Relaxed structures from a DFT study of these cases:
- Mo(CO)6 adsorbed on a full inhibitor layer of benzotriazole (bound by benzotriazole + NH2* → C6H4N3* + NH3; 3.4 per nm²) on amorphous Si3N4 with 4.3 NH2 and 4.3 NH per nm²
- the reaction [C6H4N3]* + Mo(CO)6 → [C6H4N3]Mo(CO)5* + CO at a full inhibitor layer of benzotriazole (bound by benzotriazole + NH2* → C6H4N3* + NH3; 3.4 per nm²) on amorphous Si3N4 with 4.3 NH2 and 4.3 NH per nm²
- the reaction Mo(CO)6 → Mo(CO)5* + CO at a full inhibitor layer of benzotriazole (bound by benzotriazole + NH2* → C6H4N3* + NH3; 3.4 per nm²) on amorphous Si3N4 with 4.3 NH2 and 4.3 NH per nm²
- Mo(CO)6 adsorbed on a full inhibitor layer of benzotriazole (bound by benzotriazole + NH2* → C6H4N3* + NH3; 3.4 per nm²), less one molecule per cell, on amorphous Si3N4 with 4.3 NH2 and 4.3 NH per nm²
- the reaction [C6H4N3]* + Mo(CO)6 → [C6H4N3]Mo(CO)5* + CO at a full inhibitor layer of benzotriazole (bound by benzotriazole + NH2* → C6H4N3* + NH3; 3.4 per nm²), less one molecule per cell, on amorphous Si3N4 with 4.3 NH2 and 4.3 NH per nm²
- the reaction Mo(CO)6 → Mo(CO)5* + CO at a full inhibitor layer of benzotriazole (bound by benzotriazole + NH2* → C6H4N3* + NH3; 3.4 per nm²), less one molecule per cell, on amorphous Si3N4 with 4.3 NH2 and 4.3 NH per nm²
- the reaction Mo(CO)6 → MoC6O6(NH2)* (in which the surface's Si-N bond parts, with what it took from the surface in brackets) at a full inhibitor layer of benzotriazole (bound by benzotriazole + NH2* → C6H4N3* + NH3; 3.4 per nm²), less one molecule per cell, on amorphous Si3N4 with 4.3 NH2 and 4.3 NH per nm²

They can include metastable forms and reference structures, such as a clean host or a free molecule. Learned potentials proposed many of the starting structures, and made any amorphous part.

A slab (C30H36MoN54O6Si31), relaxed in r2SCAN+rVV10 with the first 39 atoms held:
158
Lattice="10.7284 0 0 0.5929 10.8538 0 0 0 32.5" pbc="T T F"
H 2.188 4.547 6
H 5.754 2.33 6.18
H 10.494 4.261 6.169
H 3.997 7.335 6.398
H 6.981 8.052 6.418
H 3.483 2.948 6.589
H 6.258 10.457 6.727
H 5.228 4.859 6.786
Si 1.007 4.577 6.898
H 1.956 8.568 7.009
H 10.335 1.802 7.179
N 3.734 6.919 7.282
Si 5.192 1.868 7.478
N 3.711 2.662 7.536
N 8.811 6.255 7.483
H 2.967 10.382 7.474
N 5.474 0.144 7.553
H 8.732 0.884 7.606
H 11.187 8.916 7.608
N 0.959 6.191 7.706
Si 7.428 7.49 7.714
N 8.138 0.096 7.828
Si 4.791 5.75 7.882
Si 2.231 7.385 7.867
N 10.335 8.554 8.019
N 1.193 3.546 8.275
Si 10.277 6.88 8.401
N 3.258 10.443 8.433
Si 10.619 2.415 8.501
N 6.178 6.616 8.522
Si 6.697 0.455 8.707
N 6.376 2.136 8.839
Si 2.889 3.427 8.774
Si 9.291 9.658 8.783
Si 8.696 4.95 8.914
N 7.897 8.588 8.904
N 9.094 3.269 8.985
N 3.942 4.813 9.137
N 2.371 7.853 9.543
Si 2.272 0.801 9.611
N 0.552 1.146 9.554
Si 3.481 9.261 9.634
Si 7.486 3.035 9.842
N 9.799 5.961 9.789
N 7.27 4.744 9.886
N 3.081 2.276 10.01
N 4.978 8.632 10.006
Si 6.63 8.927 10.031
Si 6.417 6.201 10.216
N 7.107 10.535 10.335
N 9.651 10.541 10.292
Si 3.935 5.087 10.832
N 3.434 10.569 10.798
Si 10.532 0.268 10.88
Si 1.967 7.075 11.104
N 7.021 7.602 11.102
N 5.006 6.293 11.234
N 2.301 5.338 11.266
N 7.743 2.474 11.474
Si 10.03 5.756 11.454
Si 8.441 10.332 11.485
Si 3.664 2.461 11.635
Si 4.704 7.947 11.631
N 0.98 9.681 11.574
N 4.642 3.811 11.682
N 10.517 4.122 11.836
N 11.112 7.055 11.752
N 3.037 8.012 12.127
N 4.752 1.265 12.197
N 10.478 1.368 12.245
Si 4.378 10.708 12.249
Si 9.411 2.777 12.329
Si 1.438 4.232 12.3
N 8.979 8.854 12.302
Si 10.655 8.587 12.413
Si 6.46 1.696 12.508
N 8.694 6.003 12.489
Si 7.974 7.507 12.48
N 2.208 2.709 12.588
N 5.26 9.285 12.596
H 4.833 4.093 12.651
Si 2.14 9.374 12.837
N 7.406 0.351 12.869
Si 1.262 1.383 13.171
H 8.557 5.348 13.257
N 2.936 10.852 13.292
H 5.793 9.274 13.464
H 7.975 10.701 13.747
N 0.85 8.853 13.845
N 9.004 3.257 13.899
N 1.481 5.065 13.92
N 6.205 2.413 14.176
N 7.292 7.609 14.164
N 2.61 5.655 14.289
H 9.677 3.857 14.369
H 8.598 2.592 14.546
N 5.252 3.282 14.491
N 0.413 5.296 14.684
H 0.882 8.311 14.692
N 7.036 8.789 14.745
N 0.741 1.62 14.869
N 7.158 6.539 14.943
N 6.785 1.785 15.205
N 10.431 0.896 15.292
C 2.262 6.352 15.388
C 0.881 6.12 15.642
N 1.562 2.098 15.808
C 5.194 3.233 15.838
H 4.057 7.436 15.957
C 6.677 8.464 15.998
C 6.769 7.051 16.128
C 3.01 7.253 16.164
C 6.17 2.301 16.283
H 3.593 4.574 16.425
C 10.57 0.904 16.625
C 10.941 6.799 16.678
C 4.357 3.888 16.757
H 9.878 6.662 16.84
H 6.148 10.352 16.938
C 1.004 1.659 16.952
C 6.228 9.278 17.053
C 2.338 7.912 17.166
O 9.071 3.823 17.297
C 6.438 6.417 17.338
H 6.502 5.342 17.444
C 0.959 7.691 17.415
H 9.511 10.55 17.355
C 9.789 0.286 17.619
C 6.36 2.027 17.649
H 2.864 8.642 17.77
H 7.12 1.331 17.98
C 4.554 3.61 18.088
H 0.484 8.274 18.193
C 5.876 8.632 18.212
C 1.409 1.811 18.29
C 9.114 4.212 18.367
C 5.977 7.223 18.351
H 2.301 2.37 18.542
C 5.543 2.693 18.531
H 3.942 4.111 18.829
C 10.206 0.442 18.919
H 5.507 9.21 19.051
C 0.639 1.194 19.247
H 5.667 6.775 19.287
O 9.006 8.005 19.345
H 5.647 2.514 19.594
C 9.125 6.905 19.631
H 10.24 10.828 19.721
O 1.743 5.033 19.776
C 0.616 5.004 19.95
H 0.928 1.266 20.289
Mo 9.314 4.969 20.29
C 7.303 4.925 20.672
O 6.193 4.898 20.944
C 9.386 3.095 21.123
O 9.362 2.091 21.669
C 9.638 5.736 22.154
O 9.843 6.168 23.192

A slab (C30H36MoN54O6Si31), relaxed in r2SCAN+rVV10 with the first 39 atoms held:
158
Lattice="10.7284 0 0 0.5929 10.8538 0 0 0 32.5" pbc="T T F"
H 2.188 4.547 6
H 5.754 2.33 6.18
H 10.494 4.261 6.169
H 3.997 7.335 6.398
H 6.981 8.052 6.418
H 3.483 2.948 6.589
H 6.258 10.457 6.727
H 5.228 4.859 6.786
Si 1.007 4.577 6.898
H 1.956 8.568 7.009
H 10.335 1.802 7.179
N 3.734 6.919 7.282
Si 5.192 1.868 7.478
N 3.711 2.662 7.536
N 8.811 6.255 7.483
H 2.967 10.382 7.474
N 5.474 0.144 7.553
H 8.732 0.884 7.606
H 11.187 8.916 7.608
N 0.959 6.191 7.706
Si 7.428 7.49 7.714
N 8.138 0.096 7.828
Si 4.791 5.75 7.882
Si 2.231 7.385 7.867
N 10.335 8.554 8.019
N 1.193 3.546 8.275
Si 10.277 6.88 8.401
N 3.258 10.443 8.433
Si 10.619 2.415 8.501
N 6.178 6.616 8.522
Si 6.697 0.455 8.707
N 6.376 2.136 8.839
Si 2.889 3.427 8.774
Si 9.291 9.658 8.783
Si 8.696 4.95 8.914
N 7.897 8.588 8.904
N 9.094 3.269 8.985
N 3.942 4.813 9.137
N 2.371 7.853 9.543
Si 2.271 0.802 9.613
N 0.55 1.146 9.558
Si 3.477 9.262 9.637
Si 7.489 3.032 9.844
N 9.802 5.957 9.785
N 7.269 4.741 9.884
N 3.079 2.276 10.011
N 4.975 8.639 10.017
Si 6.628 8.926 10.027
Si 6.415 6.197 10.214
N 7.104 10.534 10.336
N 9.648 10.544 10.298
Si 3.936 5.087 10.831
N 3.435 10.571 10.802
Si 10.535 0.265 10.885
Si 1.965 7.077 11.105
N 7.02 7.597 11.084
N 5.005 6.293 11.234
N 2.303 5.341 11.268
Si 10.028 5.751 11.449
N 7.752 2.466 11.477
Si 8.435 10.332 11.489
Si 3.666 2.464 11.633
Si 4.7 7.945 11.635
N 0.98 9.67 11.563
N 4.65 3.808 11.666
N 11.107 7.054 11.746
N 10.515 4.116 11.838
N 3.035 8.013 12.131
N 4.752 1.267 12.205
N 10.495 1.355 12.263
Si 9.423 2.766 12.338
Si 1.438 4.243 12.305
N 8.967 8.849 12.303
Si 4.384 10.704 12.252
Si 10.645 8.584 12.407
Si 6.465 1.695 12.512
N 8.681 5.997 12.466
Si 7.956 7.502 12.466
N 2.216 2.722 12.596
H 4.864 4.086 12.633
N 5.277 9.279 12.607
Si 2.132 9.375 12.836
N 7.405 0.349 12.883
Si 1.284 1.385 13.188
H 8.561 5.369 13.256
N 2.942 10.845 13.298
H 5.685 9.225 13.536
H 7.937 10.672 13.745
N 0.835 8.868 13.837
N 9.031 3.21 13.919
N 1.425 5.136 13.894
N 7.249 7.552 14.143
N 6.216 2.449 14.162
N 2.525 5.742 14.316
N 5.328 3.399 14.425
H 9.668 3.858 14.378
H 8.62 2.55 14.566
N 0.327 5.325 14.622
H 0.842 8.385 14.718
N 7.152 8.698 14.838
N 0.83 1.718 14.892
N 7.238 6.434 14.869
N 6.742 1.831 15.224
C 2.121 6.401 15.421
N 10.66 0.942 15.493
N 1.355 2.707 15.617
C 0.74 6.127 15.621
C 5.258 3.422 15.77
C 7.13 6.87 16.135
H 3.863 7.516 16.104
C 7.077 8.292 16.117
H 3.765 4.907 16.248
C 6.159 2.447 16.271
C 2.814 7.289 16.263
C 4.469 4.192 16.637
C 10.571 1.47 16.726
C 10.752 6.711 16.679
C 0.727 2.583 16.801
H 9.703 6.495 16.837
O 3.339 0.349 17.068
C 7.159 6.15 17.343
C 2.088 7.87 17.277
C 7.051 9.035 17.313
H 7.019 10.118 17.297
H 7.213 5.069 17.352
C 0.715 7.582 17.488
C 6.328 2.257 17.654
H 9.119 0.235 17.763
C 9.772 1.098 17.82
H 2.572 8.583 17.934
H 7.047 1.547 18.04
C 0.812 3.365 17.966
C 4.632 3.983 17.985
H 1.474 4.221 18.022
C 3.307 0.185 18.193
H 10.928 8.073 18.305
C 5.561 3.038 18.487
C 7.158 6.892 18.497
C 7.11 8.312 18.48
H 4.052 4.569 18.689
C 9.862 1.88 18.947
C 10.729 3.002 19.017
H 7.135 8.834 19.428
H 7.198 6.388 19.455
H 5.674 2.942 19.561
H 9.257 1.638 19.814
H 10.752 3.584 19.931
O 4.342 7.591 20.071
C 4.193 8.724 20.091
C 1.851 10.289 20.224
O 0.763 9.946 20.264
Mo 3.86 10.743 20.254
C 5.281 0.221 20.359
O 6.409 0.391 20.457
C 2.941 1.9 20.548
O 2.807 3.01 20.78
C 3.828 10.513 22.281
O 3.813 10.389 23.417

A slab (C24H36N54Si31), relaxed in r2SCAN+rVV10 with the first 39 atoms held:
145
Lattice="10.7284 0 0 0.5929 10.8538 0 0 0 27.5" pbc="T T F"
H 2.188 4.547 6
H 5.754 2.33 6.18
H 10.494 4.261 6.169
H 3.997 7.335 6.398
H 6.981 8.052 6.417
H 3.483 2.948 6.589
H 6.258 10.457 6.727
H 5.228 4.859 6.786
Si 1.007 4.577 6.898
H 1.956 8.568 7.009
H 10.335 1.802 7.178
N 3.734 6.919 7.282
Si 5.192 1.868 7.478
N 3.711 2.662 7.536
N 8.811 6.255 7.483
H 2.967 10.382 7.474
N 5.474 0.144 7.553
H 8.732 0.884 7.605
H 11.187 8.916 7.608
N 0.959 6.191 7.706
Si 7.428 7.49 7.714
N 8.138 0.096 7.828
Si 4.791 5.75 7.882
Si 2.231 7.385 7.867
N 10.335 8.554 8.019
N 1.193 3.546 8.275
Si 10.277 6.88 8.401
N 3.258 10.443 8.433
Si 10.619 2.415 8.501
N 6.178 6.616 8.522
Si 6.697 0.455 8.707
N 6.376 2.136 8.839
Si 2.889 3.427 8.774
Si 9.291 9.658 8.783
Si 8.696 4.95 8.914
N 7.897 8.588 8.904
N 9.094 3.269 8.985
N 3.942 4.813 9.137
N 2.371 7.853 9.543
Si 2.269 0.802 9.612
N 0.549 1.144 9.557
Si 3.479 9.261 9.635
Si 7.488 3.033 9.843
N 9.8 5.958 9.785
N 7.269 4.742 9.885
N 3.078 2.277 10.012
N 4.976 8.637 10.01
Si 6.629 8.927 10.029
Si 6.418 6.2 10.215
N 7.107 10.535 10.337
N 9.651 10.534 10.299
Si 3.937 5.09 10.831
N 3.429 10.569 10.801
Si 10.534 0.263 10.887
Si 1.965 7.078 11.104
N 7.025 7.601 11.091
N 5.008 6.295 11.234
N 2.305 5.343 11.268
Si 10.026 5.752 11.448
N 7.748 2.469 11.476
Si 8.438 10.326 11.491
Si 3.661 2.466 11.637
Si 4.7 7.947 11.631
N 0.977 9.675 11.584
N 4.646 3.812 11.678
N 11.106 7.054 11.741
N 10.516 4.119 11.832
N 3.036 8.011 12.13
N 4.75 1.266 12.194
Si 4.379 10.707 12.249
N 10.488 1.359 12.257
Si 9.42 2.771 12.333
Si 1.435 4.246 12.305
N 8.972 8.85 12.32
Si 10.651 8.577 12.419
Si 6.46 1.696 12.508
N 8.683 5.996 12.471
Si 7.963 7.502 12.475
N 2.209 2.724 12.596
H 4.83 4.094 12.647
N 5.268 9.284 12.597
Si 2.137 9.37 12.844
N 7.402 0.349 12.876
Si 1.275 1.388 13.183
H 8.566 5.362 13.257
N 2.937 10.849 13.299
H 5.73 9.246 13.504
N 0.854 8.831 13.849
H 7.96 10.695 13.751
N 9.033 3.225 13.912
N 1.427 5.125 13.9
N 7.245 7.546 14.147
N 6.199 2.417 14.174
H 9.673 3.87 14.369
N 2.55 5.654 14.362
N 5.19 3.223 14.481
H 8.603 2.578 14.561
N 0.329 5.343 14.62
H 0.888 8.294 14.698
N 6.99 8.687 14.802
N 0.798 1.707 14.883
N 7.178 6.433 14.874
N 6.82 1.84 15.209
N 10.688 0.856 15.469
C 2.165 6.287 15.488
N 1.279 2.695 15.638
C 0.768 6.082 15.656
C 5.134 3.183 15.827
C 6.847 6.869 16.103
C 6.719 8.286 16.057
C 6.172 2.327 16.282
H 3.964 7.238 16.261
H 3.422 4.382 16.381
C 2.899 7.08 16.388
C 10.604 1.32 16.727
C 4.24 3.775 16.733
C 10.798 6.659 16.732
C 0.69 2.483 16.83
H 9.733 6.503 16.859
C 6.368 9.028 17.198
H 6.258 10.105 17.157
H 6.76 5.082 17.337
C 6.656 6.159 17.301
C 2.197 7.649 17.425
C 0.802 7.442 17.594
C 6.379 2.089 17.652
H 9.876 10.787 17.746
C 9.887 0.829 17.832
H 7.195 1.464 17.992
C 0.767 3.208 18.032
C 4.442 3.516 18.066
H 1.356 4.114 18.103
H 2.717 8.285 18.132
C 6.321 6.9 18.407
H 11.034 7.926 18.427
C 6.172 8.312 18.355
C 5.506 2.696 18.523
H 3.773 3.95 18.8
C 9.994 1.539 19.003
C 10.778 2.72 19.098
H 5.898 8.836 19.263
H 6.158 6.396 19.352
H 5.623 2.541 19.589
H 9.459 1.201 19.884
H 10.807 3.247 20.045

A slab (C24H36N54Si31), relaxed in r2SCAN+rVV10 with the first 39 atoms held:
145
Lattice="10.7284 0 0 0.5929 10.8538 0 0 0 27.5" pbc="T T F"
H 2.188 4.547 6
H 5.754 2.33 6.18
H 10.494 4.261 6.169
H 3.997 7.335 6.398
H 6.981 8.052 6.417
H 3.483 2.948 6.589
H 6.258 10.457 6.727
H 5.228 4.859 6.786
Si 1.007 4.577 6.898
H 1.956 8.568 7.009
H 10.335 1.802 7.178
N 3.734 6.919 7.282
Si 5.192 1.868 7.478
N 3.711 2.662 7.536
N 8.811 6.255 7.483
H 2.967 10.382 7.474
N 5.474 0.144 7.553
H 8.732 0.884 7.605
H 11.187 8.916 7.608
N 0.959 6.191 7.706
Si 7.428 7.49 7.714
N 8.138 0.096 7.828
Si 4.791 5.75 7.882
Si 2.231 7.385 7.867
N 10.335 8.554 8.019
N 1.193 3.546 8.275
Si 10.277 6.88 8.401
N 3.258 10.443 8.433
Si 10.619 2.415 8.501
N 6.178 6.616 8.522
Si 6.697 0.455 8.707
N 6.376 2.136 8.839
Si 2.889 3.427 8.774
Si 9.291 9.658 8.783
Si 8.696 4.95 8.914
N 7.897 8.588 8.904
N 9.094 3.269 8.985
N 3.942 4.813 9.137
N 2.371 7.853 9.543
Si 2.27 0.801 9.612
N 0.549 1.146 9.559
Si 3.48 9.261 9.634
Si 7.49 3.034 9.838
N 9.801 5.958 9.788
N 7.27 4.742 9.884
N 3.081 2.274 10.008
N 4.977 8.632 10.006
Si 6.63 8.925 10.032
Si 6.418 6.199 10.216
N 7.107 10.534 10.337
N 9.651 10.536 10.298
Si 3.938 5.088 10.831
N 3.432 10.57 10.8
Si 10.533 0.265 10.887
Si 1.965 7.075 11.105
N 7.028 7.597 11.097
N 5.007 6.295 11.235
N 2.304 5.339 11.268
N 7.754 2.466 11.466
Si 10.027 5.75 11.454
Si 8.439 10.324 11.49
Si 3.668 2.464 11.63
Si 4.696 7.947 11.63
N 0.978 9.675 11.578
N 4.653 3.807 11.663
N 10.517 4.118 11.846
N 11.109 7.052 11.752
N 3.033 8.012 12.128
N 4.751 1.267 12.203
Si 4.382 10.704 12.248
N 10.489 1.358 12.263
Si 9.418 2.768 12.335
Si 1.442 4.24 12.308
N 8.973 8.849 12.315
Si 10.65 8.581 12.417
Si 6.466 1.695 12.491
N 8.686 5.994 12.482
Si 7.965 7.499 12.484
N 2.216 2.716 12.588
H 4.914 4.094 12.617
N 5.268 9.282 12.588
Si 2.136 9.372 12.841
N 7.404 0.35 12.873
Si 1.28 1.384 13.183
H 8.587 5.376 13.284
N 2.941 10.845 13.298
H 5.742 9.242 13.495
H 7.944 10.702 13.751
N 9.005 3.217 13.914
N 1.459 5.107 13.91
N 0.844 8.853 13.85
N 6.246 2.472 14.123
N 7.298 7.565 14.186
N 2.558 5.738 14.3
N 5.576 3.585 14.376
H 9.665 3.837 14.382
H 8.635 2.527 14.554
N 0.386 5.255 14.684
H 0.878 8.308 14.695
N 6.907 8.707 14.765
N 0.822 1.729 14.881
N 7.485 6.538 15.015
N 6.57 1.725 15.184
C 2.179 6.373 15.427
N 10.552 1.065 15.461
N 1.509 2.577 15.649
C 5.441 3.586 15.718
C 0.817 6.054 15.679
H 3.897 7.574 16.025
C 6.806 8.401 16.068
C 6.072 2.42 16.224
H 4.333 5.378 16.185
C 7.181 7.039 16.227
C 2.874 7.286 16.241
C 4.803 4.491 16.574
C 10.568 1.526 16.723
C 0.891 2.479 16.84
C 10.861 6.603 16.777
H 9.825 6.36 16.971
H 6.11 10.221 17.025
C 6.419 9.193 17.163
C 2.185 7.824 17.303
C 7.218 6.442 17.5
C 6.089 2.144 17.603
H 7.504 5.405 17.625
C 0.834 7.48 17.571
H 8.943 0.489 17.718
C 9.736 1.22 17.814
C 4.808 4.197 17.915
H 2.677 8.547 17.943
H 6.589 1.266 17.993
C 1.123 3.16 18.048
H 1.917 3.891 18.13
C 5.446 3.038 18.425
H 11.069 7.941 18.419
C 6.455 8.587 18.395
H 4.328 4.879 18.608
C 6.859 7.235 18.562
C 9.979 1.895 18.986
C 0.293 2.855 19.1
H 6.168 9.153 19.274
H 5.427 2.861 19.494
H 6.87 6.818 19.562
H 9.361 1.7 19.854
H 0.43 3.358 20.05

A slab (C30H36MoN54O6Si31), relaxed in r2SCAN+rVV10 with the first 39 atoms held:
158
Lattice="10.7284 0 0 0.5929 10.8538 0 0 0 32.5" pbc="T T F"
H 2.188 4.547 6
H 5.754 2.33 6.18
H 10.494 4.261 6.169
H 3.997 7.335 6.398
H 6.981 8.052 6.418
H 3.483 2.948 6.589
H 6.258 10.457 6.727
H 5.228 4.859 6.786
Si 1.007 4.577 6.898
H 1.956 8.568 7.009
H 10.335 1.802 7.179
N 3.734 6.919 7.282
Si 5.192 1.868 7.478
N 3.711 2.662 7.536
N 8.811 6.255 7.483
H 2.967 10.382 7.474
N 5.474 0.144 7.553
H 8.732 0.884 7.606
H 11.187 8.916 7.608
N 0.959 6.191 7.706
Si 7.428 7.49 7.714
N 8.138 0.096 7.828
Si 4.791 5.75 7.882
Si 2.231 7.385 7.867
N 10.335 8.554 8.019
N 1.193 3.546 8.275
Si 10.277 6.88 8.401
N 3.258 10.443 8.433
Si 10.619 2.415 8.501
N 6.178 6.616 8.522
Si 6.697 0.455 8.707
N 6.376 2.136 8.839
Si 2.889 3.427 8.774
Si 9.291 9.658 8.783
Si 8.696 4.95 8.914
N 7.897 8.588 8.904
N 9.094 3.269 8.985
N 3.942 4.813 9.137
N 2.371 7.853 9.543
N 0.556 1.143 9.55
Si 2.275 0.808 9.619
Si 3.469 9.266 9.65
Si 7.487 3.029 9.842
N 9.802 5.955 9.766
N 7.267 4.739 9.878
N 3.083 2.282 10.024
N 4.973 8.653 10.009
Si 6.627 8.938 10.022
Si 6.419 6.194 10.21
N 7.111 10.541 10.336
N 9.657 10.54 10.292
Si 3.947 5.071 10.831
N 3.41 10.582 10.838
Si 10.538 0.265 10.876
Si 1.99 7.064 11.096
N 6.979 7.614 11.103
N 5.009 6.28 11.22
N 2.332 5.337 11.299
Si 10.05 5.735 11.414
N 7.749 2.451 11.467
Si 8.442 10.339 11.489
Si 4.744 7.935 11.622
N 0.981 9.691 11.604
Si 3.663 2.458 11.661
N 4.657 3.799 11.685
N 0.393 7.044 11.693
N 10.551 4.11 11.772
N 3.062 8.007 12.109
N 4.751 1.256 12.22
N 10.483 1.36 12.234
Si 9.431 2.786 12.291
Si 1.441 4.251 12.324
N 8.98 8.837 12.257
Si 4.383 10.701 12.28
N 8.682 5.97 12.391
Si 7.983 7.483 12.445
Si 10.65 8.556 12.367
Si 6.468 1.705 12.543
N 2.205 2.714 12.617
H 4.842 4.102 12.644
N 5.287 9.283 12.602
N 7.405 0.343 12.895
Si 2.136 9.319 12.851
Si 1.235 1.398 13.191
H 8.56 5.331 13.174
N 2.914 10.816 13.396
H 5.815 9.233 13.463
N 9.08 3.296 13.835
N 0.851 8.702 13.818
H 7.987 10.665 13.761
N 1.337 5.1 13.941
N 7.376 7.502 14.134
N 6.189 2.521 14.166
H 9.688 3.997 14.253
H 8.553 2.755 14.515
N 4.988 3.008 14.495
N 10.897 5.353 14.535
H 0.948 7.938 14.472
N 2.418 5.383 14.648
N 7.107 6.377 14.796
O 4.478 7.253 14.791
N 0.661 1.748 14.852
N 7.55 8.601 14.88
C 3.973 8.251 15.056
N 7.015 2.312 15.192
N 10.478 0.942 15.394
O 5.761 0.085 15.562
N 1.127 2.726 15.625
C 5.249 10.639 15.626
C 5.043 3.13 15.834
C 0.51 5.814 15.752
C 1.927 5.848 15.821
Mo 3.379 9.993 15.888
C 7.078 6.771 16.081
C 7.375 8.16 16.139
C 6.32 2.694 16.27
H 3.08 3.785 16.422
C 1.446 9.425 16.383
C 10.342 1.421 16.645
C 0.464 2.549 16.784
C 4.065 3.518 16.761
H 9.355 6.101 16.796
O 11.161 9.141 16.823
C 10.433 6.156 16.85
C 2.571 6.252 17.008
H 3.649 6.274 17.085
H 6.596 4.984 17.209
C 2.588 0.564 17.34
C 6.842 6.032 17.251
C 7.49 8.827 17.372
H 7.704 9.886 17.415
C 3.938 9.105 17.511
C 6.648 2.627 17.635
H 9 0.044 17.651
C 9.621 0.923 17.745
H 7.622 2.292 17.957
C 0.582 3.231 18.006
C 11.082 6.526 18
C 4.403 3.463 18.09
H 1.241 4.08 18.112
C 1.767 6.577 18.076
O 2.62 1.067 18.371
C 6.964 6.698 18.444
C 5.676 3.014 18.525
C 7.296 8.077 18.504
O 4.254 8.607 18.505
H 3.667 3.734 18.837
C 9.772 1.585 18.939
H 10.499 6.794 18.874
H 2.232 6.89 19.004
C 10.591 2.736 19.064
H 6.793 6.161 19.37
H 7.368 8.552 19.475
H 5.877 2.975 19.589
H 9.245 1.225 19.816
H 10.664 3.22 20.031
C 2.821 2.244 21.243
O 2.111 1.426 21.548

A slab (C29H36MoN54O5Si31), relaxed in r2SCAN+rVV10 with the first 39 atoms held:
156
Lattice="10.7284 0 0 0.5929 10.8538 0 0 0 32.5" pbc="T T F"
H 2.188 4.547 6
H 5.754 2.33 6.18
H 10.494 4.261 6.169
H 3.997 7.335 6.398
H 6.981 8.052 6.418
H 3.483 2.948 6.589
H 6.258 10.457 6.727
H 5.228 4.859 6.786
Si 1.007 4.577 6.898
H 1.956 8.568 7.009
H 10.335 1.802 7.179
N 3.734 6.919 7.282
Si 5.192 1.868 7.478
N 3.711 2.662 7.536
N 8.811 6.255 7.483
H 2.967 10.382 7.474
N 5.474 0.144 7.553
H 8.732 0.884 7.606
H 11.187 8.916 7.608
N 0.959 6.191 7.706
Si 7.428 7.49 7.714
N 8.138 0.096 7.828
Si 4.791 5.75 7.882
Si 2.231 7.385 7.867
N 10.335 8.554 8.019
N 1.193 3.546 8.275
Si 10.277 6.88 8.401
N 3.258 10.443 8.433
Si 10.619 2.415 8.501
N 6.178 6.616 8.522
Si 6.697 0.455 8.707
N 6.376 2.136 8.839
Si 2.889 3.427 8.774
Si 9.291 9.658 8.783
Si 8.696 4.95 8.914
N 7.897 8.588 8.904
N 9.094 3.269 8.985
N 3.942 4.813 9.137
N 2.371 7.853 9.543
N 0.556 1.143 9.55
Si 2.275 0.808 9.618
Si 3.469 9.266 9.65
Si 7.486 3.03 9.842
N 9.802 5.955 9.766
N 7.268 4.739 9.878
N 3.083 2.282 10.023
N 4.973 8.652 10.007
Si 6.627 8.938 10.022
Si 6.418 6.195 10.21
N 7.111 10.541 10.336
N 9.657 10.539 10.292
Si 3.948 5.071 10.831
N 3.41 10.582 10.838
Si 10.538 0.265 10.876
Si 1.992 7.065 11.097
N 6.977 7.616 11.105
N 5.009 6.28 11.221
N 2.332 5.337 11.299
Si 10.051 5.735 11.414
N 7.749 2.452 11.467
Si 8.442 10.338 11.488
Si 4.747 7.936 11.624
N 0.982 9.691 11.605
Si 3.663 2.458 11.66
N 4.657 3.798 11.685
N 0.394 7.044 11.693
N 10.553 4.11 11.771
N 3.064 8.008 12.109
N 4.751 1.257 12.22
N 10.483 1.36 12.234
Si 9.432 2.786 12.289
Si 1.442 4.251 12.324
N 8.98 8.836 12.257
Si 4.382 10.702 12.281
N 8.682 5.97 12.39
Si 7.983 7.482 12.445
Si 10.651 8.556 12.368
Si 6.467 1.705 12.542
N 2.205 2.714 12.617
H 4.842 4.102 12.644
N 5.283 9.284 12.605
N 7.404 0.343 12.894
Si 2.136 9.319 12.852
Si 1.235 1.398 13.19
H 8.559 5.328 13.172
H 5.839 9.245 13.449
N 2.913 10.817 13.395
N 9.081 3.299 13.833
N 0.852 8.702 13.819
H 7.988 10.667 13.761
N 1.34 5.098 13.941
N 7.376 7.502 14.134
N 6.19 2.522 14.165
H 9.692 3.999 14.25
H 8.554 2.759 14.514
N 4.989 3.006 14.498
N 10.9 5.351 14.536
H 0.948 7.94 14.475
N 2.421 5.378 14.649
N 7.113 6.379 14.8
O 4.477 7.26 14.794
N 0.659 1.747 14.851
N 7.543 8.605 14.874
C 3.968 8.254 15.067
N 7.018 2.314 15.189
N 10.475 0.939 15.389
O 5.741 0.092 15.521
N 1.124 2.722 15.627
C 5.232 10.641 15.619
C 5.046 3.127 15.836
C 0.514 5.809 15.753
C 1.931 5.841 15.823
Mo 3.37 9.989 15.909
C 7.08 6.779 16.084
C 7.368 8.17 16.134
C 6.325 2.694 16.268
H 3.081 3.77 16.431
C 1.436 9.417 16.394
C 10.338 1.415 16.642
C 0.46 2.542 16.784
C 4.069 3.508 16.767
H 9.358 6.095 16.798
O 11.147 9.131 16.825
C 10.436 6.148 16.853
C 2.574 6.243 17.01
H 3.653 6.266 17.087
H 6.611 4.994 17.221
C 6.849 6.045 17.258
C 2.582 0.558 17.37
C 7.477 8.846 17.364
H 7.682 9.906 17.402
C 3.933 9.094 17.525
H 8.994 0.036 17.643
C 6.659 2.631 17.632
C 9.617 0.914 17.74
H 7.637 2.301 17.951
C 0.581 3.217 18.01
C 0.357 6.515 18.003
C 4.412 3.452 18.095
H 1.242 4.065 18.119
C 1.771 6.566 18.079
O 2.617 1.063 18.399
C 6.967 6.718 18.447
C 5.689 3.013 18.525
C 7.289 8.1 18.5
O 4.251 8.591 18.517
H 3.673 3.717 18.842
C 9.772 1.569 18.937
H 10.503 6.781 18.878
H 2.235 6.878 19.007
C 10.595 2.716 19.068
H 6.801 6.185 19.376
H 7.356 8.58 19.469
H 5.898 2.976 19.588
H 9.247 1.204 19.813
H 10.678 3.189 20.039
